Relaxed structures: P42/mnm IrO2(100) on P-62m NaO(10-10)

2 cells of IrO2(100) on 1 of NaO(10-10), with [010] along [0001]; the film is strained by −1.6% and −3.4% in the plane and +3.1% along its normal. The learned potential PET-MAD placed the film on the substrate, for up to three pairs of terminations. DFT then relaxed up to 6 Å on each side of the interface, with the rest of the substrate held and the rest of the film rigid, and the same atoms of each slab alone.

The interface (12 Ir, 24 Na and 48 O atoms), relaxed in r2SCAN+rVV10:
84
Lattice="4.4 0 0 0 6.1055 0 0 0 48" pbc="T T F"
Na 2.2 4.462 6.636
O 0.749 6.067 6.836
Na 4.399 2.004 6.881
O 3.641 6.073 6.851
O 1.435 3.062 8.404
O 2.958 3.068 8.399
Na 2.196 0.82 8.482
Na 4.399 4.878 8.564
Na 4.399 2.133 10.067
O 0.767 0.012 10.284
O 3.633 0.009 10.287
Na 2.2 4.172 10.428
Na 2.2 1.117 11.85
O 0.772 3.053 12.022
O 3.628 3.053 12.022
Na 0 5.189 12.198
O 1.438 0 13.784
O 2.962 0 13.784
Na 0 1.832 13.784
Na 2.2 3.872 13.784
Na 0 5.189 15.371
O 0.772 3.053 15.547
O 3.628 3.053 15.547
Na 2.2 1.117 15.719
Na 2.2 4.17 17.137
O 0.772 0 17.309
O 3.628 0 17.309
Na 0 2.137 17.485
Na 2.2 0.819 19.072
O 1.438 3.053 19.072
O 2.962 3.053 19.072
Na 0 4.885 19.072
Na 0 2.137 20.659
O 0.772 0 20.834
O 3.628 0 20.834
Na 2.2 4.17 21.006
Na 2.21 1.133 22.473
O 0.779 3.048 22.596
O 3.653 3.045 22.642
Na 0.017 5.215 22.784
Na 2.232 3.95 24.216
O 2.982 -0.001 24.418
O 1.47 6.101 24.365
Na 0.015 1.774 24.469
O 1.085 3.04 25.829
Na 0.072 5.087 25.949
Na 2.178 1.125 26.56
O 1.633 3.24 27.169
O 4.216 1.217 27.502
O 3.78 4.446 27.909
Ir 0.361 2.917 28.6
Ir 0.206 5.964 28.81
O 1.258 1.375 29.496
O 1.095 4.401 29.67
O 3.393 2.804 30.159
O 3.413 5.845 30.306
Ir 2.465 1.3 31.034
Ir 2.45 4.322 31.048
O 1.549 2.801 31.906
O 1.55 5.87 31.911
O 3.743 1.272 32.519
O 3.75 4.313 32.504
Ir 0.255 2.792 33.37
Ir 0.253 5.848 33.367
O 1.156 1.266 34.232
O 1.156 4.319 34.232
O 3.355 2.793 34.822
O 3.355 5.846 34.822
Ir 2.455 1.271 35.681
Ir 2.455 4.324 35.681
O 1.548 2.797 36.539
O 1.548 5.849 36.539
O 3.745 1.27 37.141
O 3.745 4.323 37.141
Ir 0.26 2.798 38.004
Ir 0.26 5.85 38.004
O 1.218 1.272 38.821
O 1.218 4.324 38.821
O 3.373 2.796 39.464
O 3.373 5.849 39.464
Ir 2.419 1.271 40.328
Ir 2.419 4.323 40.328
O 1.887 2.797 41.37
O 1.887 5.85 41.37

The slab of P-62m NaO(10-10) alone (24 Na and 24 O atoms), relaxed in r2SCAN+rVV10:
48
Lattice="4.4 0 0 0 6.1055 0 0 0 33.6" pbc="T T F"
Na 2.2 4.462 7.009
O 0.749 6.067 7.209
O 3.641 6.073 7.224
Na 4.399 2.004 7.254
O 1.435 3.062 8.777
O 2.958 3.068 8.773
Na 2.196 0.82 8.856
Na 4.399 4.878 8.938
Na 4.399 2.133 10.441
O 0.767 0.012 10.658
O 3.633 0.009 10.661
Na 2.2 4.172 10.801
Na 2.2 1.117 12.223
O 0.772 3.053 12.395
O 3.628 3.053 12.395
Na 0 5.189 12.571
O 1.438 0 14.158
O 2.962 0 14.158
Na 0 1.832 14.158
Na 2.2 3.872 14.158
Na 0 5.189 15.745
O 0.772 3.053 15.92
O 3.628 3.053 15.92
Na 2.2 1.117 16.092
Na 2.2 4.17 17.511
O 0.772 0 17.683
O 3.628 0 17.683
Na 0 2.137 17.858
Na 2.2 0.819 19.445
O 1.438 3.053 19.445
O 2.962 3.053 19.445
Na 0 4.885 19.445
Na 0 2.137 21.032
O 0.772 0 21.208
O 3.628 0 21.208
Na 2.2 4.17 21.38
Na 2.2 1.125 22.819
O 0.768 3.066 22.942
O 3.632 3.066 22.943
Na 0 5.194 23.181
Na 4.399 1.832 24.68
O 1.44 0.018 24.839
O 2.958 0.018 24.84
Na 2.2 3.878 24.767
Na 4.397 5.064 26.348
O 0.757 3.032 26.391
O 3.643 3.03 26.393
Na 2.199 1.432 26.608

The strained slab of P42/mnm IrO2(100) alone (12 Ir and 24 O atoms), relaxed in r2SCAN+rVV10:
36
Lattice="4.4 0 0 0 6.1055 0 0 0 26.88" pbc="T T F"
O 3.935 1.281 6.711
O 3.935 4.334 6.711
Ir 0.244 2.808 7.633
Ir 0.245 5.86 7.634
O 1.258 1.282 8.432
O 1.258 4.334 8.432
O 3.509 2.808 9.22
O 3.51 5.861 9.221
Ir 2.472 1.281 9.948
Ir 2.472 4.334 9.948
O 1.543 2.808 10.802
O 1.544 5.86 10.802
O 3.752 1.281 11.445
O 3.752 4.334 11.445
Ir 0.274 2.808 12.285
Ir 0.274 5.86 12.285
O 1.178 1.281 13.146
O 1.178 4.334 13.146
O 3.377 2.808 13.736
O 3.377 5.861 13.736
Ir 2.477 1.286 14.595
Ir 2.477 4.339 14.595
O 1.57 2.812 15.453
O 1.57 5.864 15.453
O 3.767 1.285 16.055
O 3.767 4.338 16.055
Ir 0.282 2.812 16.918
Ir 0.282 5.865 16.918
O 1.24 1.286 17.735
O 1.24 4.339 17.735
O 3.395 2.811 18.378
O 3.395 5.864 18.378
Ir 2.442 1.286 19.242
Ir 2.442 4.338 19.242
O 1.909 2.812 20.284
O 1.909 5.864 20.284
